Relaxed structures: P63/mmc TaS2(0001) on Pm-3m NdHg(100)

15 cells of TaS2(0001) on 10 of NdHg(100), with [25-70] along [013]; the film is strained by +2.3% and −1.6% in the plane and −0.4% along its normal. The learned potential PET-MAD placed the film on the substrate, for up to three pairs of terminations. DFT then relaxed up to 6 Å on each side of the interface, with the rest of the substrate held and the rest of the film rigid, and the same atoms of each slab alone.

The interface (40 Hg, 40 Nd, 60 S and 30 Ta atoms), relaxed in r2SCAN+rVV10:
170
Lattice="3.8 11.4001 0 -11.4001 3.8 0 0 0 38.4" pbc="T T F"
Hg -1.893 1.891 6.595
Hg -9.493 5.691 6.595
Hg -5.693 5.691 6.595
Hg -1.893 5.691 6.595
Hg -9.493 9.492 6.595
Hg -5.693 9.492 6.595
Hg -1.893 9.492 6.595
Hg 1.907 9.492 6.595
Hg -5.693 13.291 6.595
Hg -1.893 13.291 6.595
Nd -7.594 3.793 8.436
Nd -3.794 3.793 8.436
Nd 0.006 3.793 8.436
Nd -7.594 7.593 8.436
Nd -3.794 7.593 8.436
Nd 0.006 7.593 8.436
Nd -7.594 11.393 8.436
Nd -3.794 11.393 8.436
Nd 0.006 11.393 8.436
Nd -7.594 15.193 8.436
Hg -5.691 1.903 10.426
Hg -1.891 1.903 10.426
Hg -9.491 5.702 10.426
Hg -5.691 5.702 10.426
Hg -1.891 5.702 10.426
Hg -9.491 9.503 10.426
Hg -5.691 9.503 10.426
Hg -1.891 9.503 10.426
Hg 1.909 9.503 10.426
Hg -5.691 13.303 10.426
Nd 0 0 12.453
Nd -7.6 3.8 12.453
Nd -3.8 3.8 12.453
Nd 0 3.8 12.453
Nd -7.6 7.6 12.453
Nd -3.8 7.6 12.453
Nd 0 7.6 12.453
Nd -7.6 11.4 12.453
Nd -3.8 11.4 12.453
Nd 0 11.4 12.453
Hg -5.7 1.9 14.353
Hg -1.9 1.9 14.353
Hg -9.5 5.7 14.353
Hg -5.7 5.7 14.353
Hg -1.9 5.7 14.353
Hg 1.9 5.7 14.353
Hg -5.7 9.5 14.353
Hg -1.9 9.5 14.353
Hg 1.9 9.5 14.353
Hg -5.7 13.3 14.353
Nd -3.769 3.859 16.106
Nd -7.646 3.789 16.177
Nd -7.651 7.5 16.23
Nd -3.761 7.562 16.207
Nd 0.007 7.616 16.245
Nd -0.001 3.675 16.279
Nd -0.021 11.379 16.324
Nd -7.538 11.49 16.3
Nd -7.595 15.187 16.253
Nd -3.76 11.559 16.457
Hg -5.68 9.382 17.733
Hg -9.482 9.537 17.793
Hg -2.019 1.912 17.921
Hg -5.58 2.204 17.953
Hg -1.952 9.448 18.037
Hg -5.547 5.504 18.113
Hg -1.761 5.572 18.096
Hg -9.314 5.54 18.191
Hg 1.854 9.638 18.199
Hg -5.896 13.488 18.32
Nd 0.827 4.028 20.032
Nd -3.533 7.506 19.977
Nd -6.999 7.638 19.954
Nd -0.137 7.608 20.026
Nd -0.29 0.559 20.087
Nd -3.349 3.677 20.131
Nd -7.387 3.764 20.122
Nd -4.902 11.033 20.12
Nd -8.219 11.239 20.088
Nd -1.307 11.585 20.217
S -5.366 2.633 21.993
S -5.142 8.606 22.038
S -8.481 8.828 22.024
S -1.977 2.301 22.091
S -0.349 5.317 22.116
S -3.597 5.556 22.092
S -6.91 5.727 22.08
S -10.196 5.892 22.102
S -1.809 8.315 22.174
S -4.957 14.23 22.245
S 1.5 8.037 22.284
S 0.128 10.93 22.331
S -3.249 11.29 22.266
S -6.596 11.578 22.31
S 3.252 10.612 22.379
Ta -2.022 4.346 23.646
Ta -5.288 4.623 23.641
Ta -6.84 7.681 23.636
Ta -3.763 1.585 23.713
Ta 1.255 4.103 23.65
Ta -8.575 4.848 23.71
Ta -3.541 7.446 23.69
Ta -0.445 1.276 23.773
Ta -0.236 7.149 23.775
Ta -1.71 10.191 23.827
Ta -5.014 10.43 23.794
Ta -8.329 10.656 23.795
Ta -3.237 13.258 23.771
Ta -6.532 13.457 23.936
Ta 1.569 9.876 23.969
S -2.058 2.446 25.222
S -5.319 2.737 25.224
S -0.332 5.167 25.223
S -3.598 5.472 25.188
S -6.852 5.745 25.186
S -10.143 5.995 25.233
S -5.15 8.467 25.236
S -8.431 8.682 25.217
S -8.578 2.972 25.344
S -1.857 8.224 25.298
S -3.308 11.321 25.329
S 1.472 7.89 25.387
S 3.282 10.809 25.435
S -0.036 11.106 25.37
S -6.611 11.463 25.379
S -0.311 3.281 28.277
S -3.604 3.535 28.277
S -6.898 3.788 28.277
S -10.191 4.041 28.277
S 1.462 6.068 28.277
S -1.831 6.321 28.277
S -5.124 6.575 28.277
S -8.418 6.828 28.277
S -0.058 9.108 28.277
S -3.351 9.361 28.277
S -6.644 9.615 28.277
S 1.716 11.895 28.277
S -1.577 12.148 28.277
S -4.871 12.401 28.277
S -8.164 12.655 28.277
Ta -0.384 1.343 29.819
Ta -3.677 1.597 29.819
Ta -1.904 4.383 29.819
Ta -5.197 4.637 29.819
Ta -8.491 4.89 29.819
Ta -0.131 7.17 29.819
Ta -3.424 7.423 29.819
Ta -6.718 7.677 29.819
Ta -10.011 7.93 29.819
Ta 1.643 9.957 29.819
Ta -1.651 10.21 29.819
Ta -4.944 10.464 29.819
Ta -8.238 10.717 29.819
Ta -3.171 13.25 29.819
Ta -6.464 13.504 29.819
S -0.315 3.278 31.375
S -3.608 3.531 31.375
S -6.901 3.784 31.375
S -10.195 4.038 31.375
S 1.459 6.065 31.375
S -1.835 6.318 31.375
S -5.128 6.571 31.375
S -8.421 6.825 31.375
S -0.061 9.105 31.375
S -3.355 9.358 31.375
S -6.648 9.611 31.375
S 1.712 11.891 31.375
S -1.581 12.145 31.375
S -4.875 12.398 31.375
S -8.168 12.651 31.375

The strained slab of P63/mmc TaS2(0001) alone (60 S and 30 Ta atoms), relaxed in r2SCAN+rVV10:
90
Lattice="3.8 11.4001 0 -11.4001 3.8 0 0 0 22.4" pbc="T T F"
S -1.99 2.334 6.609
S -5.284 2.587 6.61
S -0.217 5.121 6.609
S -3.51 5.374 6.61
S -6.804 5.628 6.61
S -10.096 5.881 6.609
S 1.556 7.907 6.609
S -1.737 8.161 6.609
S -5.031 8.414 6.609
S -8.324 8.667 6.609
S 3.33 10.694 6.61
S 0.036 10.947 6.61
S -3.257 11.201 6.61
S -6.551 11.454 6.61
S -4.777 14.241 6.609
Ta -0.4 1.23 8.162
Ta -3.693 1.483 8.162
Ta -1.92 4.269 8.162
Ta -5.214 4.523 8.163
Ta -8.507 4.776 8.162
Ta -0.146 7.057 8.162
Ta -3.44 7.311 8.162
Ta -6.734 7.563 8.162
Ta -10.027 7.816 8.162
Ta 1.626 9.843 8.162
Ta -1.667 10.096 8.162
Ta -4.96 10.349 8.162
Ta -8.254 10.603 8.162
Ta -3.187 13.137 8.162
Ta -6.48 13.39 8.162
S -1.99 2.335 9.709
S -5.283 2.588 9.709
S -0.217 5.122 9.709
S -3.51 5.375 9.708
S -6.803 5.629 9.709
S -10.096 5.882 9.709
S 1.557 7.909 9.708
S -1.736 8.162 9.709
S -5.03 8.415 9.709
S -8.324 8.668 9.709
S 3.33 10.695 9.708
S 0.037 10.949 9.708
S -3.256 11.202 9.708
S -6.55 11.455 9.708
S -4.777 14.242 9.709
S -0.314 3.223 12.688
S -3.607 3.476 12.688
S -6.901 3.73 12.688
S -10.194 3.983 12.688
S 1.459 6.01 12.688
S -1.834 6.263 12.688
S -5.127 6.516 12.688
S -8.421 6.77 12.688
S -0.061 9.05 12.688
S -3.354 9.303 12.688
S -6.647 9.556 12.688
S 1.713 11.836 12.688
S -1.581 12.09 12.688
S -4.874 12.343 12.688
S -8.167 12.597 12.688
Ta -0.387 1.285 14.23
Ta -3.681 1.538 14.23
Ta -1.907 4.325 14.23
Ta -5.201 4.579 14.23
Ta -8.494 4.832 14.23
Ta -0.134 7.112 14.23
Ta -3.427 7.365 14.23
Ta -6.721 7.619 14.23
Ta -10.014 7.872 14.23
Ta 1.639 9.899 14.23
Ta -1.654 10.152 14.23
Ta -4.947 10.405 14.23
Ta -8.241 10.659 14.23
Ta -3.174 13.192 14.23
Ta -6.467 13.445 14.23
S -0.318 3.22 15.786
S -3.611 3.473 15.786
S -6.904 3.726 15.786
S -10.198 3.98 15.786
S 1.456 6.006 15.786
S -1.838 6.26 15.786
S -5.131 6.513 15.786
S -8.425 6.766 15.786
S -0.064 9.046 15.786
S -3.358 9.3 15.786
S -6.651 9.553 15.786
S 1.709 11.833 15.786
S -1.584 12.086 15.786
S -4.878 12.34 15.786
S -8.171 12.593 15.786
